Relaxed surfaces of RbMg6AlGe3O14FH (P-1)

Miller indices refer to the conventional cell with roughly a = 5.3 Å, b = 9.2 Å, c = 13.5 Å, alpha = 89.9°, beta = 82.6°, gamma = 90.0°. A slab's termination, or an adsorbate's site, needn't be the most stable one. Unless it was free, the lattice is the bulk crystal's, which may come from another functional.

A (102) slab (10 Al, 10 F, 30 Ge, 10 H, 60 Mg, 140 O and 10 Rb atoms), relaxed in r2SCAN with the first 60 atoms held:
270
Lattice="9.218 0 0 0.0336 16.0703 0 0 0 38.9256" pbc="T T F"
O 6.969 11.359 16.814
Al 0.765 5.761 16.875
Ge 3.8 5.756 16.909
Ge 5.469 11.673 17.585
Al 8.504 11.668 17.618
O 2.3 6.07 17.68
F 2.331 2.725 18.075
O 5.353 2.825 18.143
O 8.46 2.83 18.145
O 5.071 5.705 18.147
O 8.724 5.694 18.098
H 2.274 12.372 18.068
Mg 0.771 1.427 18.315
Mg 3.839 1.413 18.273
Mg 6.938 1.433 18.28
O 2.362 16.007 18.347
O 8.491 16.012 18.34
Rb 7.058 8.032 18.368
Mg 0.775 14.48 18.424
Mg 3.875 14.514 18.437
Mg 6.993 14.504 18.435
O 5.41 16.01 18.355
O 5.067 10.232 18.527
O 8.852 10.226 18.545
O 5.426 13.114 18.562
O 8.466 13.121 18.573
O 2.355 13.167 18.6
O 2.351 9.975 19.021
Ge 5.383 4.265 19.106
Ge 8.492 4.3 19.093
Ge 0.774 10.186 19.832
Ge 3.883 10.221 19.819
O 6.916 4.511 19.905
O 6.911 1.319 20.325
O 0.8 1.365 20.352
O 3.841 1.372 20.364
O 0.415 4.26 20.381
O 4.199 4.254 20.399
Mg 8.491 0.006 20.501
Mg 5.425 16.043 20.488
Mg 2.307 16.052 20.49
Rb 2.208 6.454 20.557
Mg 2.328 13.054 20.646
Mg 8.495 13.059 20.611
O 0.809 14.545 20.585
O 3.89 14.547 20.57
O 6.938 14.55 20.578
Mg 5.427 13.073 20.653
O 0.542 8.792 20.827
O 4.195 8.781 20.779
O 0.806 11.656 20.78
O 3.913 11.661 20.783
H 6.992 2.114 20.858
F 6.936 11.761 20.85
O 6.966 8.416 21.246
Al 0.762 2.818 21.307
Ge 3.797 2.813 21.341
Ge 5.466 8.73 22.017
O 2.297 3.127 22.112
Al 8.501 8.725 22.05
O 6.85 1.378 7.901
Ge 5.299 1.623 8.663
Al 8.138 1.573 9.02
F 2.323 8.444 9.137
O 8.937 11.639 9.142
O 4.861 11.655 9.224
H 2.261 2.213 9.307
O 5.34 8.644 9.314
O 8.486 8.655 9.274
O 8.908 0.165 9.528
Rb 6.954 13.524 9.477
O 5.041 0.156 9.612
O 5.362 3.08 9.628
Mg 0.78 7.389 9.61
Mg 3.84 7.355 9.566
Mg 6.931 7.451 9.6
O 2.307 3.098 9.678
O 8.435 3.103 9.662
Mg 6.949 4.554 9.744
O 2.319 5.82 9.683
O 5.377 5.852 9.657
O 8.462 5.879 9.657
Mg 0.766 4.491 9.754
Mg 3.824 4.496 9.759
Ge 5.33 10.234 10.039
Ge 8.541 10.23 10.042
O 2.372 15.971 10.097
Rb 2.262 12.216 10.575
O 6.925 10.467 10.816
Ge 0.766 0.051 10.907
Ge 3.854 0.075 10.938
O 0.387 10.168 11.441
O 4.262 10.175 11.502
O 0.81 7.303 11.625
O 3.838 7.295 11.632
O 6.912 7.263 11.625
Mg 2.301 2.921 11.826
Mg 8.474 2.968 11.839
O 0.775 4.387 11.813
O 3.862 4.374 11.803
O 6.901 4.39 11.787
Mg 2.28 5.97 11.773
Mg 5.38 5.95 11.752
Mg 8.503 6.007 11.764
O 0.5 14.713 11.836
O 0.756 1.525 11.856
O 3.892 1.526 11.888
F 6.929 1.635 11.88
Mg 5.39 2.944 11.859
O 4.221 14.7 11.852
H 6.968 8.103 12.089
O 6.968 14.333 12.333
Al 0.763 8.829 12.474
Ge 3.822 8.821 12.497
Ge 5.472 14.623 13.122
Al 8.516 14.625 13.127
O 2.311 9.112 13.268
F 2.332 5.668 13.746
O 8.74 8.714 13.727
Rb 7.052 11.038 13.737
H 2.305 15.279 13.656
O 5.354 5.79 13.791
O 8.461 5.805 13.788
O 5.074 8.712 13.77
O 2.326 2.87 13.926
O 5.391 2.883 13.937
O 8.452 2.897 13.92
Mg 0.769 4.393 13.942
Mg 3.845 4.369 13.902
Mg 6.936 4.419 13.919
Mg 0.75 1.354 13.989
Mg 3.844 1.386 14.014
Mg 6.963 1.382 14.004
O 2.323 0.041 14.135
O 5.396 0.005 14.093
O 8.442 0.011 14.092
O 5.08 13.206 14.085
O 8.847 13.215 14.092
O 2.352 12.95 14.568
Ge 5.382 7.269 14.71
Ge 8.499 7.309 14.699
Ge 0.776 13.135 15.372
Ge 3.881 13.166 15.369
O 6.92 7.488 15.508
O 0.802 4.294 15.943
O 6.916 4.252 15.933
O 3.844 4.3 15.951
O 0.429 7.219 15.975
O 4.193 7.213 15.995
O 0.778 1.412 16.142
O 3.861 1.416 16.133
O 6.911 1.415 16.136
Mg 2.276 2.914 16.073
Mg 5.396 2.905 16.076
Mg 8.494 2.937 16.088
Rb 2.213 9.434 16.106
Mg 2.331 15.984 16.209
Mg 5.429 16.006 16.215
Mg 8.501 15.988 16.162
O 4.199 11.738 16.344
O 0.807 14.604 16.337
O 3.918 14.609 16.34
O 0.538 11.754 16.385
F 6.94 14.709 16.41
H 7 5.044 16.471
O 8.729 2.732 22.541
H 2.266 9.442 22.455
F 2.359 15.847 22.515
O 5.068 2.748 22.582
O 5.381 15.948 22.586
O 8.493 15.952 22.589
Mg 3.87 14.551 22.71
Mg 6.969 14.573 22.716
Rb 7.053 5.052 22.819
Mg 0.772 11.55 22.838
O 2.355 13.071 22.789
O 5.406 13.071 22.793
O 8.488 13.074 22.783
Mg 0.799 14.568 22.764
O 5.073 7.273 22.931
Mg 3.87 11.581 22.85
Mg 6.991 11.572 22.852
O 8.837 7.267 22.95
O 2.35 10.235 22.992
O 5.422 10.186 22.975
O 8.464 10.192 22.983
O 2.347 6.998 23.418
Ge 5.385 1.32 23.557
Ge 8.49 1.351 23.553
Ge 0.767 7.177 24.226
Ge 3.884 7.217 24.216
O 6.914 1.536 24.357
O 0.419 1.271 24.833
O 4.187 1.281 24.84
O 6.943 14.445 24.791
O 0.824 14.475 24.833
O 3.87 14.481 24.833
Mg 2.303 13.104 24.921
Mg 5.422 13.1 24.912
Mg 8.517 13.132 24.936
Mg 2.33 10.067 25.006
Mg 5.421 10.117 25.024
Mg 8.497 10.093 24.984
O 0.815 11.589 25.006
O 3.875 11.603 24.989
O 6.94 11.616 24.999
O 0.805 8.681 25.137
O 3.912 8.696 25.135
Rb 2.214 3.448 25.189
O 0.526 5.772 25.199
O 4.192 5.774 25.156
F 6.935 8.819 25.179
H 6.995 15.278 25.27
O 6.955 5.374 25.658
Al 0.784 15.931 25.799
Ge 3.828 15.933 25.803
Ge 5.445 5.665 26.428
Al 8.503 5.657 26.452
O 2.299 0.154 26.592
H 2.298 6.383 26.837
F 2.337 12.851 27.045
O 5.374 12.961 27.038
O 2.366 10.096 27.138
O 5.404 10.112 27.122
O 8.492 10.1 27.112
Mg 0.792 11.518 27.087
Mg 3.876 11.542 27.066
Mg 6.966 11.565 27.1
O 8.51 12.962 27.07
O 8.8 15.844 27.09
O 5.079 15.856 27.073
Mg 0.764 8.48 27.162
Mg 3.886 8.536 27.174
Mg 6.986 8.516 27.153
O 2.355 7.223 27.301
O 5.429 7.192 27.294
O 8.457 7.183 27.3
O 5.004 4.311 27.423
O 8.879 4.318 27.485
Ge 5.412 14.411 27.987
Ge 8.5 14.435 28.018
O 2.341 4.019 28.11
Rb 7.004 2.27 28.351
O 6.928 14.586 28.828
Ge 0.726 4.256 28.884
Ge 3.937 4.253 28.887
O 6.948 8.666 29.243
Mg 2.317 9.932 29.181
Mg 5.442 9.99 29.166
Mg 8.501 9.995 29.172
O 6.959 11.388 29.247
Mg 2.336 7.035 29.325
Mg 8.486 7.097 29.315
O 0.804 8.607 29.269
O 3.889 8.634 29.269
O 0.831 11.384 29.264
O 3.905 11.406 29.298
O 4.226 14.33 29.314
Rb 2.313 0.962 29.448
Mg 5.426 7.132 29.36
O 0.358 14.321 29.398
O 3.926 5.843 29.612
H 7.005 12.273 29.618
O 4.406 2.831 29.701
O 0.78 5.831 29.651
O 0.329 2.847 29.784
F 6.943 6.042 29.789
Al 1.128 12.913 29.905
Ge 3.967 12.863 30.263
O 2.416 13.108 31.024

A (021) slab (10 Al, 10 F, 30 Ge, 10 H, 60 Mg, 140 O and 10 Rb atoms), relaxed in r2SCAN:
270
Lattice="5.3197 0 0 1.813 28.3004 0 0 0 39.1364" pbc="T T F"
F 6.128 25.694 7.978
H 2.597 22.222 8.55
Mg 2.394 24.927 8.652
O 3.002 0.755 8.836
O 3.817 14.78 8.944
O 4.016 23.836 8.947
Al 3.365 28.222 9.115
O 2.479 12.211 9.215
O 1.942 22.069 9.235
O 1.134 14.989 9.252
Mg 5.335 22.359 9.286
O 3.286 26.566 9.322
Ge 2.439 13.894 9.455
O 0.352 1.029 9.587
O 4.945 20.327 9.678
Mg 5.036 25.45 9.679
Rb 2.221 19.14 9.769
Mg 4.18 11.394 9.941
Ge 4.109 0.534 10.159
Ge 5.023 14.716 10.233
O 4.334 5.249 10.264
Rb 1.41 3.73 10.399
O 5.744 10.297 10.357
O 6.75 24.594 10.383
Mg 3.004 23.292 10.697
Mg 2.032 9.204 10.763
O 5.04 13.02 10.757
O 5.878 27.221 10.795
O 3.655 8.139 10.877
Mg 1.366 11.835 11.177
O 4.787 22.455 11.218
Ge 3.837 6.432 11.329
Mg 2.323 26.158 11.264
O 3.561 1.683 11.4
F 2.386 13.695 11.359
O 4.604 15.853 11.41
Ge 4.846 20.697 11.376
O 3.119 10.861 11.589
O 4.051 25.097 11.73
O 2.211 5.999 12.018
Mg 4.732 9.497 11.958
H 1.342 0.372 12.078
O 3.41 20.114 12.146
Mg 5.807 23.905 12.1
O 3.183 27.733 12.274
O 1.219 8.702 12.461
O 6.118 20.241 12.465
O 2.193 22.839 12.489
Mg 4.946 26.696 12.629
Mg 4.183 12.525 12.694
O 4.828 6.524 12.874
Al 2.224 21.143 12.904
Ge 1.183 7.02 12.974
Ge 4.032 1.588 13.09
O 5.891 11.509 13.071
Al 5.017 15.764 13.118
O 6.704 25.619 13.136
O 0.32 2.3 13.155
O 1.297 16.428 13.182
Mg 2.182 10.291 13.534
Mg 3.129 24.387 13.461
O 4.941 14.089 13.657
O 5.824 28.28 13.732
O 3.953 9.356 13.815
F 4.908 23.557 13.927
O 2.94 2.649 13.959
Mg 2.29 27.226 14.104
H 3.971 8.461 14.171
Mg 1.286 13.081 14.234
O 3.975 16.693 14.176
O 3.11 12.011 14.415
Ge 2.337 16.271 14.525
Ge 1.361 2.153 14.59
O 1.764 6.981 14.628
O 2.535 21.028 14.648
O 4.033 26.136 14.555
Rb 4.916 19.376 14.858
Mg 5.803 25.018 14.928
Mg 4.856 10.774 14.985
O 1.348 0.51 15.162
O 2.248 14.62 15.162
Rb 3.964 5.089 15.309
O 1.32 9.802 15.302
O 2.235 23.93 15.295
Mg 4.02 13.65 15.493
Mg 4.916 27.751 15.557
O 0.899 3.319 15.762
O 1.733 17.37 15.79
Ge 2.194 22.261 15.789
Ge 1.269 8.136 15.888
O 5.772 12.459 15.974
O 6.691 26.65 15.962
H 4.896 15.96 16.212
O 4.977 7.693 16.312
Mg 2.231 11.315 16.412
O 5.945 21.778 16.449
Mg 3.123 25.506 16.376
F 3.981 0.897 16.644
O 4.902 15.097 16.637
O 3.96 10.346 16.748
O 4.899 24.486 16.725
Mg 0.452 0.009 17.018
Mg 1.349 14.146 16.994
O 2.364 7.937 17.195
O 3.277 22.103 17.195
Al 3.936 8.686 17.307
Ge 4.862 22.853 17.297
O 3.095 13.009 17.402
O 4.021 27.153 17.398
Al 1.335 3.169 17.469
Ge 2.239 17.312 17.458
O 3.841 18.026 17.538
O 2.89 3.95 17.605
Mg 4.843 11.849 17.797
Mg 5.786 26.041 17.831
O 1.32 1.526 18.033
O 2.232 15.688 18.088
F 1.313 10.977 18.168
O 2.233 25.056 18.16
Mg 3.052 0.521 18.433
O 5.584 4.19 18.411
Mg 4.011 14.666 18.424
O 6.48 18.36 18.354
H 2.224 24.175 18.541
O 6.66 27.689 18.845
Ge 4.001 3.69 18.893
O 5.759 13.528 18.857
O 4.435 8.568 18.987
Ge 4.892 17.874 18.952
O 5.362 22.745 18.972
Mg 2.21 12.411 19.254
Mg 3.102 26.529 19.305
O 3.969 2.054 19.506
Rb 1.314 6.667 19.493
O 4.896 16.216 19.511
O 3.966 11.363 19.625
Rb 2.227 20.911 19.643
O 4.893 25.524 19.63
Mg 0.44 1.049 19.831
Mg 1.332 15.168 19.883
O 4.427 19.01 20.15
O 3.499 4.834 20.165
Ge 3.969 9.704 20.184
Ge 4.861 23.888 20.244
O 3.102 14.05 20.28
O 4.015 28.19 20.291
H 1.318 3.403 20.596
Mg 4.85 12.912 20.713
O 3.278 23.388 20.726
Mg 5.809 27.058 20.703
O 2.381 9.219 20.782
O 1.309 2.522 20.977
O 1.309 11.89 21.048
F 2.229 16.601 20.969
O 2.222 26.052 21.103
Mg 3.076 1.537 21.305
Mg 4.018 15.729 21.339
O 5.971 23.628 21.531
O 5.021 9.553 21.599
O 4.84 0.426 21.738
Ge 1.302 10.266 21.678
O 5.766 14.569 21.735
Al 2.207 24.409 21.668
Ge 3.999 4.725 21.839
Al 4.926 18.892 21.829
O 5.585 5.475 21.942
O 6.497 19.642 21.942
Mg 2.192 13.432 22.142
Mg 3.09 27.57 22.119
O 3.962 3.092 22.411
O 4.902 17.232 22.388
O 3.959 12.482 22.499
F 4.88 26.682 22.492
O 2.916 5.801 22.687
Mg 1.311 16.263 22.724
Mg 0.418 2.072 22.761
O 3.884 19.885 22.824
H 3.966 11.618 22.925
O 2.17 0.928 23.174
O 3.089 15.119 23.163
Ge 2.273 19.442 23.249
Ge 1.348 5.318 23.347
O 1.809 10.208 23.346
O 2.643 24.26 23.374
Mg 4.842 13.928 23.643
Mg 5.758 28.128 23.579
O 1.307 3.648 23.841
O 2.222 17.777 23.835
Rb 4.897 22.489 23.828
O 1.294 12.958 23.974
O 2.194 27.068 23.974
Mg 3.059 2.561 24.209
Mg 4.005 16.804 24.152
Rb 3.946 8.202 24.279
O 1.007 6.551 24.488
O 1.777 20.597 24.508
Ge 2.181 25.425 24.546
O 4.828 1.442 24.582
Ge 1.204 11.307 24.612
O 5.751 15.568 24.722
Mg 2.255 14.497 24.902
Mg 1.251 0.352 25.032
O 4.886 10.885 24.96
H 4.89 19.117 24.966
F 3.953 4.022 25.21
O 5.921 24.929 25.177
O 4.908 18.222 25.321
O 4.851 27.599 25.405
O 3.92 13.49 25.479
Mg 1.36 17.287 25.602
Mg 0.413 3.192 25.676
O 2.157 1.959 26
O 2.245 11.15 25.955
Al 3.845 11.815 26.018
O 3.221 25.278 25.981
Ge 4.83 25.99 26.046
O 2.97 16.069 26.065
Al 1.317 6.435 26.233
Ge 2.359 20.558 26.162
O 4.033 21.055 26.262
Mg 4.679 15.053 26.443
Mg 3.915 0.882 26.507
O 1.349 4.739 26.647
O 2.743 7.338 26.672
O 2.323 18.877 26.675
O 2.171 28.146 26.862
Mg 3.055 3.673 27.037
O 5.452 7.465 26.991
O 6.65 21.579 27.119
H 2.2 27.206 27.058
Mg 4.13 18.081 27.178
O 4.811 2.482 27.406
O 5.742 16.717 27.547
O 4.257 11.726 27.726
O 5.3 25.895 27.737
Ge 4.016 6.882 27.761
F 1.156 13.883 27.777
Ge 5.025 21.147 27.807
Mg 1.219 1.42 27.873
O 4.074 5.124 27.919
Mg 2.176 15.743 27.959
O 2.983 0.358 28.341
O 5.206 19.439 28.259
Mg 0.538 4.287 28.44
O 3.821 14.559 28.379
Mg 1.51 18.374 28.373
Rb 2.131 23.849 28.737
O 2.111 2.984 28.754
O 3.117 17.281 28.779
Ge 3.839 12.863 28.904
O 4.527 22.33 28.872
Ge 4.752 27.044 28.978
Mg 4.681 16.185 29.195
Rb 1.321 8.438 29.367
Mg 3.825 2.129 29.457
O 3.917 7.251 29.459
O 3.189 26.55 29.549
Ge 1.102 13.684 29.682
O 0.255 1.013 29.814
Mg 3.527 5.219 29.85
O 1.6 5.51 29.901
O 2.408 12.589 29.885
O 1.063 15.368 29.921
Al 1.989 27.657 30.021
O 4.846 3.743 30.189
O 5.044 12.798 30.193
O 5.859 26.823 30.3
Mg 1.147 2.651 30.485
H 0.944 5.357 30.587
F 2.734 1.884 31.158

A (101) slab (4 Al, 4 F, 12 Ge, 4 H, 24 Mg, 56 O and 4 Rb atoms), relaxed in r2SCAN with the first 48 atoms held:
108
Lattice="9.218 0 0 0.0304 13.8558 0 0 0 25.8967" pbc="T T F"
Ge 5.383 8.18 10.993
Ge 8.492 8.209 10.969
Mg 3.839 5.211 11.115
Mg 6.938 5.232 11.116
O 4.195 12.994 11.133
Mg 0.771 5.237 11.151
O 0.542 13.019 11.175
O 2.328 3.836 11.658
O 5.376 3.841 11.665
O 8.457 3.838 11.65
O 6.916 8.668 11.671
Rb 2.208 10.718 11.668
O 6.966 12.797 11.692
Mg 0.742 2.414 12.22
Mg 3.842 2.45 12.221
Mg 6.959 2.44 12.223
O 0.415 8.583 12.202
O 4.199 8.583 12.221
Ge 5.466 13.341 12.322
Al 8.501 13.347 12.356
H 2.241 0.302 12.556
O 2.322 1.226 12.807
O 5.392 1.164 12.787
O 8.432 1.174 12.796
O 0.8 5.831 13.101
O 3.841 5.841 13.11
O 6.911 5.778 13.09
H 6.992 6.702 13.34
Al 0.762 7.513 13.541
Ge 3.797 7.519 13.575
Mg 2.273 4.564 13.674
Mg 5.391 4.555 13.675
Mg 8.491 4.59 13.677
O 5.064 12.277 13.676
O 8.849 12.278 13.695
O 0.775 3.166 14.247
O 3.856 3.163 14.232
O 6.905 3.169 14.238
O 2.297 8.063 14.205
Rb 7.055 10.143 14.229
O 2.347 12.192 14.226
Mg 8.461 1.767 14.746
O 8.721 7.841 14.721
Mg 2.295 1.773 14.781
Mg 5.393 1.794 14.781
O 5.068 7.867 14.764
Ge 0.771 12.651 14.927
Ge 3.88 12.681 14.904
H 6.928 7.153 6.886
O 6.918 6.558 7.632
O 3.875 6.896 7.846
O 0.795 6.869 7.875
O 5.144 0.124 8.484
O 8.775 0.077 8.482
Mg 2.255 5.625 8.524
Mg 5.441 5.645 8.547
Mg 8.459 5.7 8.547
Al 0.776 8.418 8.488
O 2.279 9.305 8.479
Ge 3.71 8.392 8.569
Rb 6.991 12.137 8.842
O 3.843 4.454 9.127
O 2.367 13.519 9.127
O 0.775 4.426 9.175
O 6.922 4.39 9.208
O 8.843 9.141 9.515
Ge 3.931 0.179 9.632
O 4.89 9.164 9.56
Ge 0.72 0.137 9.688
Mg 5.388 3.031 9.722
Mg 8.479 3.033 9.718
Mg 2.303 3.077 9.776
O 0.808 1.857 10.242
O 3.833 1.87 10.242
F 6.923 1.935 10.311
F 2.354 6.487 10.379
O 5.352 6.53 10.466
O 8.458 6.526 10.488
O 0.775 0.478 15.408
O 3.88 0.475 15.431
F 6.878 0.518 15.517
F 2.309 5.07 15.586
O 5.4 5.135 15.654
O 8.425 5.147 15.655
Mg 6.93 3.928 16.121
Mg 0.754 3.971 16.179
Mg 3.845 3.974 16.175
Ge 8.513 6.867 16.209
Ge 5.302 6.826 16.265
O 4.373 11.696 16.336
O 0.42 11.719 16.382
O 2.311 2.614 16.689
O 8.457 2.578 16.722
O 5.39 2.55 16.77
O 6.897 7.342 16.769
Rb 2.273 8.723 17.055
Mg 0.773 1.304 17.35
Mg 3.792 1.36 17.349
Ge 5.553 12.468 17.327
Mg 6.978 1.379 17.373
O 0.457 6.928 17.415
O 4.088 6.88 17.413
O 6.984 11.555 17.418
Al 8.487 12.442 17.409
O 8.437 0.135 18.022
O 5.357 0.109 18.05
O 2.315 0.446 18.265
H 2.335 13.707 19.011

A (100) slab (4 Al, 4 F, 12 Ge, 4 H, 24 Mg, 56 O and 4 Rb atoms), relaxed in r2SCAN with the first 44 atoms held:
108
Lattice="9.218 0 0 0.0273 13.5022 0 0 0 28.4075" pbc="T T F"
O 2.32 3.15 12.077
O 0.776 5.573 12.3
O 3.883 5.579 12.299
F 6.905 5.699 12.284
Ge 3.853 3.86 12.518
Ge 0.744 3.842 12.551
Rb 7.027 1.256 12.86
O 2.328 7.948 12.884
O 8.457 7.947 12.875
O 5.376 7.956 12.888
Al 0.762 12.065 13.225
H 6.992 11.239 13.348
Ge 3.797 12.083 13.254
O 0.8 10.342 13.458
O 6.911 10.289 13.468
O 3.841 10.355 13.463
O 2.297 12.826 13.629
Mg 0.742 6.847 13.944
Mg 3.842 6.881 13.932
Mg 6.959 6.872 13.937
O 0.511 3.444 14.216
O 4.165 3.404 14.186
O 8.721 12.818 14.191
O 5.068 12.858 14.221
Mg 2.273 9.389 14.471
Mg 5.391 9.381 14.475
Mg 8.491 9.414 14.463
O 6.936 3.435 14.778
O 5.392 5.907 14.945
O 8.432 5.919 14.949
O 2.322 5.972 14.939
H 2.241 5.022 15.059
Ge 5.436 4.178 15.154
Al 8.471 4.196 15.183
Rb 2.178 1.503 15.548
O 0.775 8.314 15.532
O 3.856 8.306 15.52
O 6.905 8.313 15.524
Ge 5.38 12.401 15.89
Ge 8.489 12.419 15.857
F 2.327 10.563 16.123
O 5.35 10.683 16.108
O 8.457 10.688 16.107
O 6.913 13.111 16.33
H 6.919 9.243 7.215
O 2.299 11.67 7.629
O 6.916 8.897 8.104
Al 0.814 10.898 8.126
O 0.805 9.234 8.206
O 3.867 9.25 8.188
Ge 3.706 10.915 8.226
O 8.93 11.964 8.835
O 4.851 11.994 8.881
Mg 2.261 8.378 9.311
Mg 5.443 8.43 9.318
Mg 8.456 8.472 9.287
O 3.846 7.515 10.315
Rb 1.536 1.274 10.366
O 0.776 7.513 10.367
O 6.924 7.511 10.385
Ge 8.493 11.661 10.515
Ge 5.369 11.66 10.591
F 2.35 9.855 10.695
O 5.367 9.932 10.767
O 8.443 9.931 10.773
O 6.915 12.41 10.799
Mg 5.387 6.446 11.352
Mg 2.316 6.531 11.424
Mg 8.463 6.493 11.369
O 8.906 3.073 11.465
O 5.052 3.236 11.503
O 0.401 12.458 11.53
O 4.166 12.46 11.541
Mg 0.759 9.035 11.902
Mg 3.859 8.994 11.881
Mg 6.928 8.986 11.881
Mg 8.474 7.226 16.506
Mg 2.304 7.275 16.527
Mg 5.374 7.267 16.527
O 5.066 3.802 16.867
O 8.831 3.803 16.877
O 4.181 13.025 16.905
O 0.326 13.188 16.942
Mg 6.917 9.73 16.984
Mg 0.769 9.768 17.038
Mg 3.846 9.815 17.056
O 2.318 3.851 17.608
O 0.79 6.33 17.635
O 3.866 6.329 17.641
F 6.883 6.406 17.712
Ge 3.864 4.602 17.816
Ge 0.74 4.6 17.893
Rb 7.669 1.485 18.041
O 8.457 8.748 18.04
O 2.308 8.751 18.023
O 5.387 8.746 18.093
Mg 0.777 7.789 19.121
Mg 3.79 7.831 19.09
Mg 6.972 7.883 19.096
O 4.381 4.268 19.527
O 0.303 4.297 19.573
Ge 5.526 5.346 20.182
O 5.365 7.011 20.219
O 8.428 7.027 20.202
Al 8.419 5.363 20.282
O 2.316 7.365 20.303
O 6.933 4.591 20.779
H 2.314 7.018 21.192

A (1-11) slab (6 Al, 6 F, 18 Ge, 6 H, 36 Mg, 84 O and 6 Rb atoms), relaxed in r2SCAN:
162
Lattice="10.6402 0 0 -1.758 13.7439 0 0 0 29.7056" pbc="T T F"
O 8.95 1.838 7.937
Al -0.237 2.709 8.057
O 3.752 1.823 8.152
O 5.149 4.338 8.343
O -0.276 4.366 8.274
O 1.01 1.626 8.411
O 6.368 1.534 8.761
Ge 5.082 2.701 8.82
Mg 8.744 5.322 8.84
Mg 3.423 5.29 8.854
O 1.842 6.375 9.12
O 7.159 6.438 9.134
Ge 2.428 2.011 9.312
Ge 7.939 2.076 9.312
F 3.884 8.324 9.311
O 9.295 8.542 9.251
H -1.054 9.467 9.334
Mg 0.305 7.549 9.381
Mg 5.595 7.595 9.426
O 2.491 3.726 9.748
O 7.878 3.759 9.814
Mg 0.824 4.9 10.037
O 0.323 10.817 9.955
O 5.946 11.033 9.967
Rb 3.458 12.335 10.043
Mg 6.232 4.989 10.122
Rb 8.757 12.541 10.098
O 9.767 6.048 10.431
O 4.477 5.955 10.464
Mg 8.191 7.494 10.55
O 2.842 0.95 10.587
O 8.46 1.067 10.652
O 5.09 3.058 10.688
Mg 2.808 7.295 10.703
O 1.039 8.231 11.056
O 6.368 8.303 11.059
H 5.318 2.239 11.17
F -0.087 3.52 11.25
Ge 0.931 10 11.301
Ge 6.219 10.085 11.328
Mg 3.425 4.403 11.606
Mg 8.823 4.498 11.627
O 1.756 5.557 11.917
O 2.483 10.479 11.937
O 7.03 5.502 11.975
O 7.86 10.522 11.972
Mg 0.081 6.807 12.22
Mg 5.367 6.826 12.249
O 6.241 0.755 12.336
Al 2.519 1.236 12.286
Ge 7.903 1.319 12.309
O 0.93 0.522 12.463
O 3.635 7.819 12.474
O 8.896 7.825 12.47
O 2.606 2.933 12.715
O 7.939 3.001 12.749
O 5.162 10.246 12.712
O -0.089 10.129 12.793
Al 3.589 9.525 12.9
Ge 8.924 9.526 12.905
Mg 0.888 4.007 13.026
O 3.677 0.345 13.243
Mg 6.235 4.107 13.227
O 4.44 5.133 13.341
O 8.896 0.359 13.376
O 9.735 5.186 13.374
Mg 2.708 6.42 13.62
Mg 8.012 6.387 13.679
Ge -0.087 0.867 13.792
Ge 5.208 0.881 13.814
O 0.923 7.344 13.985
F 6.243 7.27 13.99
O -0.045 2.56 14.243
O 5.276 2.596 14.226
H 0.957 8.291 14.15
Mg 3.497 3.597 14.437
Mg 8.855 3.628 14.565
O 3.071 9.673 14.601
O 8.478 9.754 14.594
Rb 1.02 11.784 14.747
O 1.754 4.767 14.81
O 7.116 4.81 14.895
Rb 6.092 11.537 14.958
Mg 0.015 5.95 15.14
O -1.366 13.567 15.112
O 4.041 13.648 15.104
Mg 5.372 5.981 15.268
O 3.594 6.982 15.48
O 8.915 7.018 15.462
H 7.912 1.287 15.555
O 7.947 2.233 15.72
F 2.627 2.308 15.715
Ge 3.662 8.697 15.891
Ge 8.957 8.71 15.913
Mg 0.858 3.191 16.026
Mg 6.162 3.158 16.086
O 9.775 4.391 16.331
O -0.026 9.219 16.33
O 4.43 4.444 16.365
Mg 2.635 5.471 16.479
O 5.193 9.233 16.462
Mg 7.982 5.571 16.68
Al 5.281 0.053 16.805
Ge 10.586 0.052 16.801
O 7.201 13.193 16.913
O 0.93 6.576 16.957
O 6.264 6.645 16.991
O 1.95 13.075 16.994
O -0.027 1.753 17.236
O 5.235 1.758 17.232
O 7.939 9.056 17.242
Ge 0.966 8.258 17.397
Al 6.35 8.342 17.42
O 2.629 8.822 17.369
Mg 3.503 2.752 17.456
Mg 8.789 2.771 17.486
O 1.84 4.075 17.731
O -0.749 12.799 17.734
O 7.113 4.02 17.789
O 4.628 12.843 17.768
Mg 0.047 5.079 18.079
Mg 5.445 5.174 18.1
Ge 0.893 13.237 18.378
Ge 6.181 13.322 18.405
F 8.957 6.058 18.456
H 3.552 7.339 18.536
O 2.502 1.275 18.646
O 7.83 1.346 18.649
Mg 6.062 2.282 19.003
O 3.779 6.52 19.017
O 0.409 8.511 19.054
O 6.028 8.628 19.119
Mg 0.679 2.084 19.156
O 4.393 3.622 19.241
O 9.743 3.53 19.274
Mg 2.638 4.588 19.583
Rb 8.995 10.78 19.608
Mg 8.046 4.677 19.669
Rb 3.653 10.986 19.663
O 1.165 12.288 19.739
O 6.789 12.505 19.75
O 0.992 5.819 19.892
O 6.379 5.851 19.958
Mg 3.275 1.982 20.279
Mg 8.564 2.028 20.325
H 9.924 0.11 20.371
F 4.986 1.254 20.394
Ge 0.931 7.502 20.393
Ge 6.442 7.566 20.393
O 10.215 1.035 20.455
O 1.711 3.139 20.571
O 7.027 3.203 20.585
Mg 0.126 4.255 20.866
Mg 5.446 4.288 20.852
Ge 3.788 6.877 20.885
O 2.502 8.044 20.944
O 7.86 7.952 21.294
O 3.72 5.239 21.362
O 9.145 5.211 21.432
Al 9.107 6.868 21.649
O 5.118 7.755 21.553
O -0.08 7.74 21.768
